Relaxed structures: amorphous SiO2/HfO2 with an oxide layer of 75% C and 25% Ge

Each slab has the added oxide between SiO2 below and HfO2 above. Learned potentials melted, quenched and relaxed it. DFT then relaxed only its middle, for up to 12 steps.

A slab (C6Ge2Hf24O112Si24), relaxed in r2SCAN:
168
Lattice="10.5 0 0 0 10.5 0 0 0 30" pbc="T T F"
O 7.487 4.775 5.226
O 4.785 4.361 5.335
O 6.222 2.207 5.498
O 2.153 3.563 5.695
O 9.976 4.324 5.659
O 9.567 6.902 5.691
Si 6.265 3.812 5.784
O 1.538 8.068 5.911
O 0.274 1.742 5.985
Si 8.825 5.439 5.989
O 9.984 9.557 6.08
O 6.051 10.086 6.058
O 8.296 1.01 6.152
Si 0.625 3.317 6.229
Si 3.409 4.463 6.218
O 2.889 5.972 6.24
O 4.306 8.141 6.315
Si 10.488 8.053 6.429
Si 6.728 1.001 6.482
Si 9.77 0.587 6.572
Si 2.859 7.511 6.679
Si 5.507 8.925 7.061
O 6.395 3.799 7.405
O 8.242 5.737 7.475
O 6.797 7.999 7.499
O 0.604 3.731 7.783
O 3.838 4.085 7.752
O 6.477 1.127 8.11
O 0.049 7.833 8.081
O 9.853 0.628 8.179
Si 7.15 6.618 8.292
O 2.609 7.785 8.263
Si 5.287 4.387 8.414
O 4.895 9.647 8.379
O 5.663 5.964 8.48
Si 1.278 8.27 9.081
Si 5.837 0.14 9.238
Si 0.949 3.516 9.338
O 1.186 9.856 9.431
Si 0.298 0.701 9.47
O 1.334 1.946 9.488
O 7.815 6.796 9.734
O 5.332 3.715 9.882
O 2.12 4.411 10.023
O 7.006 9.84 10.062
O 10.094 3.905 10.155
O 4.815 0.692 10.37
O 1.318 7.604 10.56
O 9.77 0.979 10.678
O 7.466 2.585 10.833
Si 6.274 3.651 11.201
Si 7.736 6.445 11.303
O 3.434 9.018 11.295
O 6.646 5.22 11.535
Si 8.64 1.699 11.576
Si 2.324 4.771 11.606
Si 9.923 4.32 11.722
O 3.099 6.199 11.73
Si 2.489 7.734 11.704
Si 7.133 9.551 11.674
Si 4.342 10.316 11.68
O 9.065 5.691 11.84
O 7.553 7.965 11.94
O 7.973 0.356 12.272
O 3.085 3.561 12.348
O 0.861 4.748 12.322
O 9.343 2.939 12.447
O 5.675 9.696 12.364
O 5.552 2.976 12.502
O 3.707 0.965 12.645
Si 4.085 2.503 13.001
O 1.993 8.072 13.186
O 0.779 0.527 13.358
O 9.061 9.022 13.988
O 5.345 5.623 14.353
C 0.542 0.816 14.457
O 4.041 2.63 14.647
O 9.191 5.847 14.733
C 8.155 9.039 14.701
Ge 2.464 7.731 14.836
C 6.09 4.96 14.95
O 2.008 6.097 15.194
C 9.841 5.078 15.295
O 7.164 9.092 15.328
O 4.065 8.136 15.394
O 0.301 1.145 15.547
O 6.834 4.281 15.531
O 1.482 8.903 15.708
C 3.421 2.473 15.808
O 10.482 4.287 15.87
O 3.372 1.326 16.337
O 6.46 1.395 16.4
O 2.938 3.492 16.357
O 9.337 8.563 16.575
C 7.423 1.891 16.831
Hf 2.044 5.275 17.026
Ge 0.477 8.492 17.063
O 8.392 2.396 17.234
O 6.444 6.879 17.26
Hf 4.65 7.865 17.279
O 0.561 6.734 17.472
O 3.493 6.295 17.655
Hf 7.781 8.582 17.824
O 5.916 9.29 18.177
Hf 3.013 0.593 18.302
O 3.525 9.147 18.44
O 0.973 9.541 18.364
O 8.416 10.301 18.529
O 5.346 4.209 18.66
O 1.007 4.478 18.653
O 8.357 4.787 18.827
Hf 6.497 5.766 19.008
O 8.439 7.296 19.145
Hf 10.082 6.016 19.209
O 4.46 1.354 19.311
O 1.703 1.594 19.283
O 5.298 7.235 19.737
Hf 4.992 9.133 20.126
O 7.004 2.098 20.226
Hf 5.021 3.091 20.235
O 0.773 7.21 20.17
Hf 8.387 0.489 20.286
O 9.727 2.129 20.277
Hf 1.225 3.221 20.267
Hf 8.351 3.562 20.414
Hf 1.234 9.047 20.357
O 3.126 3.815 20.641
O 10.138 4.691 20.841
O 3.101 9.776 20.832
O 6.576 4.673 20.862
O 6.655 9.973 20.855
O 10.093 9.982 20.897
O 1.367 3.378 22.504
O 4.869 3.375 22.503
O 8.364 3.377 22.501
O 1.371 8.628 22.508
O 4.864 8.626 22.502
O 8.366 8.626 22.505
O 1.366 0.656 22.7
O 4.864 0.654 22.701
O 8.366 0.653 22.699
O 1.367 5.906 22.699
O 4.867 5.903 22.696
O 8.367 5.905 22.699
Hf 3.116 4.791 22.985
Hf 6.616 4.791 22.985
Hf 10.116 4.793 22.986
Hf 3.115 10.041 22.99
Hf 6.614 10.041 22.987
Hf 10.116 10.043 22.989
Hf 1.366 2.129 24.089
Hf 4.866 2.129 24.089
Hf 8.365 2.129 24.086
Hf 1.368 7.377 24.091
Hf 4.867 7.378 24.087
Hf 8.367 7.378 24.09
O 3.114 0.982 24.515
O 6.616 0.983 24.511
O 10.115 0.984 24.514
O 3.117 3.424 24.461
O 6.616 3.425 24.463
O 10.113 3.425 24.46
O 3.118 6.23 24.512
O 6.617 6.232 24.511
O 10.117 6.232 24.513
O 3.119 8.673 24.467
O 6.614 8.675 24.461
O 10.115 8.674 24.464

A slab (C6Ge2Hf24O112Si24), relaxed in r2SCAN:
168
Lattice="10.5 0 0 0 10.5 0 0 0 30" pbc="T T F"
O 8.751 1.072 5.199
O 0.899 1.515 5.315
O 9.747 3.645 5.406
O 7.981 8.925 5.476
O 6.188 0.344 5.676
O 3.649 1.097 5.73
O 9.071 6.394 5.683
Si 9.928 2.061 5.786
Si 7.746 10.481 5.916
O 7.373 4.471 6.055
Si 8.949 4.845 6.188
Si 2.13 1.106 6.314
Si 8.864 7.868 6.358
O 10.311 8.581 6.437
Si 5.07 1.144 6.529
O 5.533 2.681 6.695
O 1.906 10.106 6.891
Si 6.373 3.944 7.205
O 9.815 1.931 7.415
O 2.064 2.247 7.447
O 8.029 0.079 7.522
O 5.334 5.141 7.546
Si 0.784 9.171 7.574
O 9.45 4.824 7.745
O 8.181 7.773 7.843
O 4.922 0.519 8.029
O 1.421 7.861 8.259
Si 9.256 0.728 8.354
O 7.304 3.575 8.499
O 10.433 10.126 8.586
O 3.167 4.187 8.696
Si 4.35 5.271 8.815
Si 2.384 2.801 8.911
O 3.718 6.763 8.894
Si 8.526 4.51 9.051
Si 8.063 7.474 9.425
Si 2.28 7.257 9.466
Si 4.609 0.853 9.578
O 7.93 5.893 9.592
O 3.231 1.681 9.693
O 8.743 1.254 9.766
O 1.087 3.018 9.807
O 5.246 4.938 10.103
O 9.364 8.08 10.222
O 5.732 1.796 10.264
O 9.303 3.965 10.34
O 1.651 5.987 10.267
O 6.765 8.003 10.269
O 4.464 10.025 10.487
O 2.313 8.419 10.579
Si 0.137 3.387 11.043
Si 8.823 1.229 11.385
Si 5.088 4.942 11.704
Si 9.331 8.678 11.744
O 10.149 2.056 11.838
Si 1.998 5.548 11.813
O 8.837 10.198 11.837
Si 5.952 2.028 11.863
Si 6.602 7.683 11.879
O 3.494 4.981 11.992
O 7.537 1.874 12.09
O 0.879 4.398 12.083
Si 4.503 9.922 12.118
O 5.949 6.228 12.217
Si 1.917 8.417 12.152
O 5.596 3.538 12.318
O 0.335 8.765 12.357
O 8.134 7.819 12.493
O 5.612 8.801 12.504
O 5.012 0.902 12.62
O 1.997 6.894 12.724
O 3.037 9.467 12.733
O 6.679 1.751 14.916
O 4.832 5.347 14.923
O 2.236 1.353 15.063
O 9.643 0.122 15.203
O 7.842 3.646 15.44
O 2.045 4.209 15.385
C 10.003 9.533 15.354
O 4.778 9.914 15.361
O 0.094 5.345 15.45
O 10.37 8.447 15.486
C 7.425 2.476 15.639
C 3.05 1.866 15.679
C 0.917 4.365 15.797
C 4.484 5.616 15.982
O 3.401 8.273 16.152
C 4.343 9.054 16.211
O 3.941 2.309 16.319
Hf 6.44 0.146 16.479
Hf 8.962 5.08 16.637
O 0.317 3.547 16.69
O 7.549 6.411 16.702
O 7.771 1.866 16.768
O 7.627 9.266 16.91
O 4.142 5.87 17.069
O 5.057 9.063 17.356
O 5.777 3.515 18.073
O 9.489 6.318 18.239
Hf 7.838 7.691 18.245
O 5.857 0.972 18.254
O 2.267 1.442 18.359
O 8.966 3.881 18.358
O 1.942 6.739 18.438
O 2.386 3.912 18.518
O 2.112 9.13 18.519
O 9.423 1.347 18.604
Hf 3.784 7.827 18.57
O 9.687 8.767 18.583
Hf 7.422 2.635 18.727
Hf 0.57 2.708 18.656
Hf 4.025 2.795 18.66
O 5.787 6.795 18.938
Ge 0.74 8.077 19.127
O 7.461 9.446 19.687
Hf 2.313 0.158 19.908
Hf 2.239 5.371 19.926
O 4.16 9.453 19.865
Hf 9.324 10.42 19.927
Hf 5.832 0.004 20.024
O 0.448 4.223 20.047
O 4.297 4.429 20.029
Hf 9.187 5.329 19.963
O 7.238 4.347 20.097
Ge 5.803 5.413 20.07
O 4.101 1.569 20.321
O 7.867 6.864 20.331
O 0.688 1.531 20.406
O 7.443 1.495 20.406
O 0.48 6.789 20.411
O 3.684 6.881 20.369
O 0.625 9.48 20.405
O 2.296 0.404 22.029
O 5.8 0.403 22.029
O 9.294 0.409 22.031
O 2.294 5.652 22.033
O 5.795 5.653 22.031
O 9.302 5.66 22.036
O 2.297 2.93 22.226
O 5.799 2.929 22.225
O 9.297 2.937 22.222
O 2.297 8.179 22.228
O 5.798 8.179 22.226
O 9.299 8.185 22.225
Hf 0.545 1.818 22.511
Hf 4.046 1.816 22.513
Hf 7.549 1.817 22.515
Hf 0.547 7.066 22.52
Hf 4.047 7.066 22.517
Hf 7.549 7.068 22.515
Hf 2.296 4.401 23.617
Hf 5.798 4.401 23.615
Hf 9.298 4.403 23.617
Hf 2.298 9.653 23.613
Hf 5.799 9.652 23.614
Hf 9.298 9.655 23.615
O 0.546 0.447 23.984
O 4.047 0.445 23.986
O 7.545 0.446 23.99
O 0.545 3.253 24.041
O 4.048 3.253 24.039
O 7.549 3.254 24.043
O 0.547 5.696 23.996
O 4.045 5.694 23.989
O 7.544 5.695 23.987
O 0.547 8.507 24.044
O 4.048 8.504 24.04
O 7.549 8.504 24.042

A slab (C6Ge2Hf24O112Si24), relaxed in r2SCAN:
168
Lattice="10.5 0 0 0 10.5 0 0 0 31" pbc="T T F"
O 8.5 3.417 5.384
O 6.526 1.433 5.902
Si 7.221 2.867 6.303
O 3.839 0.305 6.472
O 5.876 3.805 6.516
Si 9.366 3.855 6.773
Si 5.399 0.698 6.868
O 9.153 5.465 6.925
O 0.466 3.497 6.993
O 6.089 9.77 7.136
O 1.533 9.385 7.323
Si 2.679 0.043 7.619
O 3.312 3.668 7.616
O 8.234 2.994 7.655
O 7.688 7.738 7.714
Si 4.943 3.433 7.827
O 1.906 1.447 7.851
Si 1.785 3.06 7.918
Si 8.811 6.591 8.046
O 5.182 1.82 8.059
O 10.291 7.312 8.239
Si 6.584 8.789 8.303
Si 1.046 8.331 8.502
O 2.461 7.602 8.945
O 5.242 8.067 8.926
O 5.672 4.279 9.006
O 3.459 9.999 8.965
O 8.081 5.749 9.244
O 1.367 3.552 9.415
O 7.314 9.8 9.352
Si 3.756 8.474 9.497
O 0.505 9.265 9.716
Si 6.809 4.965 9.944
O 3.284 5.052 10.747
Si 2.059 3.955 10.861
O 10.451 6.982 10.947
Si 7.686 10.087 10.863
O 7.499 3.891 10.997
O 5.87 5.8 10.981
Si 10.301 8.61 11.034
O 3.749 8.463 11.112
O 8.714 8.876 11.241
O 8.499 0.916 11.331
O 6.209 10.229 11.475
O 2.634 2.689 11.709
O 0.901 4.651 11.746
Si 4.516 5.347 11.791
Si 0.081 5.957 12.187
O 0.672 9.095 12.273
Si 8.201 4.109 12.407
O 9.098 5.388 12.533
O 4.653 3.981 12.673
Si 3.985 8.19 12.703
O 4.302 6.593 12.8
O 4.627 1.342 12.906
Si 5.726 0.142 12.98
Si 8.589 1.165 12.95
Si 3.681 2.669 12.991
O 8.687 2.793 13.12
O 5.107 9.165 13.358
O 9.926 0.563 13.536
O 0.652 6.753 13.46
O 7.174 0.654 13.601
Si 1.101 8.32 13.631
O 2.704 8.423 13.641
O 7.03 4.597 13.745
O 8.092 7.569 14.122
O 2.945 2.885 14.411
C 7.038 4.024 14.798
O 0.388 9.049 14.867
Si 0.199 0.196 14.96
O 1.737 0.741 15.01
C 7.883 8.291 15.014
O 2.697 5.951 15.265
O 5.283 0.311 15.35
C 3.78 5.566 15.371
O 4.873 5.185 15.471
Si 2.268 2.106 15.774
O 7.049 3.483 15.794
O 7.658 9.017 15.885
C 4.934 9.884 15.968
O 9.763 0.786 16.061
O 10.236 5.386 16.416
O 4.559 8.92 16.485
O 1.035 2.723 16.581
O 3.566 1.947 16.74
C 0.689 5.251 17.052
O 7.441 6.355 17.053
C 6.383 6.407 17.532
O 1.666 5.174 17.687
Hf 10.186 1.582 17.894
O 5.293 6.44 17.931
O 5.651 0.536 18.052
O 8.491 0.289 18.2
O 0.985 0.265 18.375
Ge 4.263 1.809 18.353
O 8.345 2.766 18.617
Ge 7.115 1.431 18.739
O 5.713 2.836 18.798
O 3.575 0.604 19.476
O 0.246 2.979 19.527
O 3.329 3.11 19.48
O 10.394 5.551 19.699
O 6.853 8.335 19.731
O 10.398 8.437 19.691
O 6.935 5.209 19.804
O 3.382 5.659 19.773
O 3.347 8.627 19.86
Hf 8.591 9.527 19.888
Hf 8.768 4.383 20.049
Hf 1.597 9.762 20.018
Hf 1.683 4.547 20.051
Hf 5.034 4.483 20.1
Hf 5.207 9.819 20.212
O 7.027 0.474 20.257
O 9.847 0.392 20.584
Hf 3.492 1.856 21.348
Hf 6.899 7.013 21.319
Hf 10.389 7.11 21.284
Hf 3.388 7.156 21.289
O 1.752 0.753 21.356
Hf 0.054 1.99 21.376
O 1.621 5.997 21.487
O 5.145 6.005 21.48
O 8.667 5.974 21.465
O 8.92 3.252 21.628
O 4.819 0.502 21.674
O 1.709 3.328 21.708
O 4.893 3.36 21.679
O 5.176 8.44 21.732
O 1.565 8.501 21.735
O 8.618 8.515 21.712
O 3.386 2.101 23.42
O 6.883 2.105 23.422
O 10.389 2.109 23.418
O 3.388 7.353 23.411
O 6.888 7.357 23.415
O 10.387 7.358 23.419
O 3.387 4.627 23.607
O 6.889 4.632 23.61
O 10.386 4.636 23.616
O 3.389 9.88 23.613
O 6.89 9.884 23.608
O 10.389 9.885 23.605
Hf 1.635 3.517 23.902
Hf 5.138 3.512 23.901
Hf 8.638 3.519 23.903
Hf 1.638 8.767 23.897
Hf 5.139 8.766 23.897
Hf 8.639 8.768 23.898
Hf 6.889 0.85 25.003
Hf 3.388 0.85 25.004
Hf 10.389 0.852 25
Hf 3.389 6.1 24.994
Hf 6.889 6.103 24.998
Hf 10.389 6.106 25.004
O 1.634 2.144 25.376
O 5.134 2.145 25.38
O 8.64 2.144 25.373
O 1.64 4.955 25.427
O 5.138 4.954 25.421
O 8.636 4.955 25.432
O 1.64 7.396 25.37
O 5.137 7.395 25.369
O 8.637 7.397 25.371
O 1.637 10.202 25.426
O 5.141 10.203 25.425
O 8.639 10.202 25.426

A slab (C6Ge2Hf24O112Si24), relaxed in r2SCAN:
168
Lattice="10.5 0 0 0 10.5 0 0 0 30" pbc="T T F"
O 1.021 2.878 5.325
O 8.848 3.365 5.305
O 9.662 0.844 5.456
O 3.728 3.622 5.491
O 1.872 5.429 5.512
O 8.555 5.945 5.535
O 8.934 8.699 5.453
O 5.6 1.878 5.793
Si 10.038 2.383 5.845
O 6.349 4.383 5.787
Si 2.183 3.877 5.921
Si 7.954 4.515 6.051
O 3.03 7.819 6.139
Si 5.149 3.364 6.239
Si 8.817 10.15 6.188
Si 9.135 7.288 6.254
O 4.617 9.996 6.308
O 7.244 10.468 6.304
O 0.26 7.228 6.432
Si 1.817 6.752 6.467
Si 5.798 0.552 6.684
Si 4.233 8.568 6.974
O 5.679 7.827 7.169
O 10.024 2.492 7.473
O 2.139 3.711 7.542
O 8.223 7.359 7.613
O 8.171 4.303 7.667
O 9.385 9.998 7.689
O 4.959 3.397 7.867
O 2.187 6.271 7.979
O 5.723 0.973 8.266
Si 6.803 7.678 8.338
Si 9.48 3.697 8.415
O 0.044 4.913 8.518
O 3.749 8.803 8.488
O 1.15 9.013 8.486
Si 1.66 4.864 8.574
Si 5.263 2.347 9.04
Si 10.202 9.527 8.97
O 6.838 9.122 9.062
O 6.447 6.495 9.336
Si 2.479 8.815 9.452
O 8.987 2.891 9.789
O 0.06 0.265 9.975
O 4.028 1.899 9.951
O 2.486 4.91 9.973
O 9.204 8.696 9.994
O 6.153 3.212 10.07
O 2.741 10.118 10.344
O 2.333 7.534 10.435
Si 7.712 9.286 10.413
O 7.783 0.403 10.75
Si 3.103 1.079 10.92
Si 6.246 6.669 10.93
Si 8.459 1.927 11.046
Si 3.01 6.138 10.956
O 1.714 1.91 11.064
O 4.628 6.551 11.166
Si 0.51 0.876 11.398
O 6.968 8.111 11.368
Si 6.349 3.804 11.596
O 6.933 5.347 11.562
O 9.738 1.63 11.998
O 7.518 2.775 12.064
O 2.642 5.599 12.408
O 3.606 0.783 12.451
O 5.063 3.858 12.549
O 1.113 10.374 12.562
O 10.361 7.214 12.949
C 9.693 8.16 12.972
O 9.017 9.107 13.032
Si 2.459 0.19 13.443
Hf 4.054 5.192 13.731
O 2.943 9.417 14.255
O 6.973 0.276 14.395
O 2.038 1.396 14.481
O 5.856 5.879 14.488
O 3.348 6.851 14.606
O 9.921 4.13 14.708
O 3.224 4.114 15.255
Si 3.492 8.281 15.255
C 7.417 10.49 15.426
C 9.308 3.651 15.547
O 5.117 8.534 15.531
O 0.1 9.056 15.546
C 1.69 1.331 15.775
Ge 5.903 6.95 15.836
C 0.011 7.964 15.927
O 0.795 2.025 16.215
O 10.388 6.884 16.331
O 8.613 3.187 16.383
O 2.4 0.485 16.478
C 2.901 4.246 16.476
O 7.901 10.192 16.476
O 7.494 7.215 16.556
O 2.699 8.243 16.706
O 2.325 5.275 16.956
O 3.179 3.21 17.219
O 4.986 6.332 17.205
Hf 3.321 6.817 18.106
O 4.779 1.116 18.229
Hf 8.296 6.632 18.235
Hf 3.225 10.39 18.189
O 7.131 4.904 18.299
O 7.35 1.605 18.433
O 9.661 5.041 18.359
O 9.842 1.576 18.47
O 9.34 8.544 18.455
O 4.256 8.634 18.562
Hf 8.569 10.486 18.636
Hf 8.343 3.316 18.782
O 3.934 4.92 18.999
O 2.467 1.583 19.12
Ge 3.175 3.269 19.051
O 1.534 9.888 19.331
O 1.51 6.855 19.373
O 6.889 7.005 19.626
O 1.612 3.629 19.845
O 6.99 10.027 19.764
Hf 5.808 1.418 19.852
Hf 0.638 1.58 19.929
Hf 5.757 5.122 19.853
Hf 0.38 5.208 19.912
Hf 0.294 8.482 19.912
Hf 5.563 8.559 20.032
O 6.879 3.34 20.19
O 4.394 2.999 20.356
O 9.677 3.305 20.393
O 4.469 6.823 20.445
O 9.603 6.763 20.427
O 9.708 10.349 20.389
O 4.47 10.321 20.491
O 0.337 1.538 22.05
O 5.59 1.541 22.069
O 0.338 5.033 22.053
O 5.588 5.04 22.069
O 0.338 8.539 22.052
O 5.591 8.535 22.068
O 8.309 5.036 22.247
O 8.31 8.534 22.244
O 3.062 1.537 22.256
O 8.309 1.534 22.253
O 3.064 5.034 22.259
O 3.065 8.539 22.258
Hf 9.427 3.286 22.532
Hf 9.428 6.785 22.531
Hf 9.426 10.285 22.53
Hf 4.18 3.285 22.555
Hf 4.181 6.787 22.552
Hf 4.178 10.288 22.551
Hf 1.585 1.535 23.64
Hf 1.59 5.032 23.641
Hf 6.845 5.035 23.648
Hf 1.589 8.536 23.639
Hf 6.847 8.532 23.646
Hf 6.845 1.533 23.651
O 0.295 3.285 24.006
O 5.551 3.289 24.028
O 0.296 6.786 24.006
O 5.55 6.787 24.028
O 0.293 10.291 24.005
O 5.549 10.288 24.023
O 2.737 3.283 24.076
O 7.993 3.286 24.064
O 2.736 6.785 24.068
O 7.994 6.785 24.062
O 2.735 10.286 24.072
O 7.993 10.279 24.065

A slab (C6Ge2Hf24O112Si24), relaxed in r2SCAN:
168
Lattice="10.5 0 0 0 10.5 0 0 0 30" pbc="T T F"
O 0.058 4.29 5.131
O 0.013 8.662 5.123
O 9.067 2.102 5.24
O 8.322 10.027 5.202
O 1.52 6.485 5.374
O 8.272 7.332 5.397
O 6.614 1.457 5.521
O 2.605 4.09 5.496
O 2.578 8.879 5.463
O 8.034 4.657 5.593
Si 9.26 3.594 5.8
Si 9.034 8.709 5.773
Si 8.101 0.973 5.876
Si 1.323 4.971 5.871
Si 1.286 8.006 5.851
O 4.821 10.1 5.886
O 4.25 2.17 5.98
O 4.728 7.453 6.017
O 4.949 4.838 6.319
Si 3.943 8.838 6.313
Si 5.319 1.043 6.376
Si 3.852 3.66 6.409
Si 8.076 6.075 6.4
Si 5.199 6.271 7.023
O 6.773 6.34 7.284
O 9.481 3.463 7.417
O 9.126 8.83 7.397
O 8.233 0.871 7.499
O 1.112 4.947 7.499
O 9.29 6.03 7.482
O 1.049 8.034 7.464
O 3.565 8.89 7.892
O 5.707 0.946 7.967
O 3.523 3.583 7.969
Si 10.117 4.784 8.121
Si 10.39 8.672 8.4
O 4.507 6.543 8.471
Si 7.152 0.854 8.718
O 1.491 1.993 8.745
O 0.272 10.153 8.896
Si 3.899 7.874 9.116
Si 2.688 3.051 9.23
O 7.418 2.18 9.645
Si 0.691 0.958 9.707
O 10.034 4.727 9.702
O 10.058 7.747 9.665
O 7.337 10.102 9.753
O 7.083 5.69 10.03
O 2.544 7.758 9.992
O 3.639 2.23 10.247
O 2.234 4.279 10.198
O 5.097 8.144 10.178
O 9.925 1.706 10.355
C 6.138 5.233 10.521
O 4.356 10.434 10.782
O 1.72 0.523 10.881
Si 8.465 2.147 10.895
O 5.2 4.765 11.02
Si 3.243 0.993 11.191
Si 9.703 4.771 11.284
Si 9.873 7.781 11.271
Si 7.6 9.953 11.378
Si 4.854 9.077 11.471
O 8.574 3.623 11.576
Si 2.347 7.661 11.607
O 9.351 6.299 11.712
O 8.821 8.936 11.661
Si 2.091 4.613 11.784
O 7.958 0.963 11.905
O 0.826 8.124 11.944
O 0.524 4.35 12.123
O 2.498 6.137 12.071
O 6.289 9.369 12.151
O 3.579 8.482 12.319
O 3.331 1.149 12.788
O 2.995 3.802 12.847
O 6.094 6.569 13.376
Ge 2.846 2.405 13.866
C 5.858 5.675 14.086
O 9.339 10.43 14.643
O 1.289 2.364 14.745
O 5.626 4.779 14.798
C 8.89 0.962 14.922
O 8.819 5.107 14.858
O 8.439 1.999 15.203
O 3.7 2.097 15.384
C 9.513 4.618 15.636
O 3.589 7.728 16.105
Ge 2.146 1.863 16.261
C 2.442 7.661 16.256
O 10.25 4.125 16.404
O 1.288 7.585 16.401
O 6.498 8.015 16.375
O 6.454 10.317 16.389
O 1.567 0.353 16.807
C 6.205 9.17 16.824
O 2.174 2.97 17.674
O 4.891 2.5 18.01
O 5.585 9.128 18.012
O 7.292 5.425 18.219
O 4.725 5.46 18.294
Hf 5.987 7.028 18.254
Hf 5.978 0.783 18.377
O 10.147 8.932 18.437
O 10.438 1.926 18.488
O 2.014 5.728 18.454
O 3.832 0.432 18.606
O 7.301 2.38 18.628
Hf 0.502 4.05 18.632
O 10 5.865 18.564
Hf 0.892 0.034 18.692
Hf 6.053 3.95 18.824
O 7.855 0.053 19.018
O 2.171 8.924 19.025
Hf 0.837 7.322 19.09
Hf 3.259 2.297 19.3
O 7.458 7.568 19.477
O 9.325 3.82 19.747
O 4.506 7.487 19.724
Hf 8.889 1.798 19.831
Hf 3.411 5.672 19.932
Hf 8.729 9.072 20.016
Hf 8.524 5.753 20.055
Hf 3.873 9.427 20.075
O 1.986 1.033 20.233
O 4.385 3.755 20.235
O 5.484 0.334 20.338
O 1.708 3.884 20.274
O 10.104 0.054 20.457
O 6.854 4.428 20.623
O 9.928 7.462 20.603
O 1.911 6.806 20.809
O 7.669 1.602 21.493
O 10.188 2.157 21.689
O 2.695 9.629 21.696
O 9.892 5.303 21.798
O 7.676 6.431 21.872
O 7.848 9.262 21.927
O 4.259 5.646 21.988
O 5.164 9.02 22.069
Hf 0.767 3.814 22.233
Hf 6.193 0.366 22.337
Hf 1.052 0.469 22.269
Hf 5.751 4.127 22.254
O 5.056 2.205 22.409
Hf 0.659 7.076 22.491
O 0.201 9.045 22.605
O 2.08 2.365 22.761
Hf 6.33 7.549 23.016
Hf 8.75 2.05 23.179
O 1.695 5.271 23.24
O 7.384 3.546 23.301
Hf 8.539 5.358 23.396
Hf 3.538 9.185 23.472
Hf 8.923 9.329 23.638
O 6.261 5.621 23.703
O 2.242 7.599 23.698
O 7.573 0.507 23.845
O 10.071 0.601 23.79
Hf 3.666 1.956 23.842
O 9.847 3.739 23.822
Hf 3.549 5.859 23.803
O 9.622 7.018 23.882
O 2.344 0.248 24.002
O 4.857 0.266 23.962
O 4.627 7.571 24.236
O 3.996 3.906 24.317
O 7.389 8.307 24.409
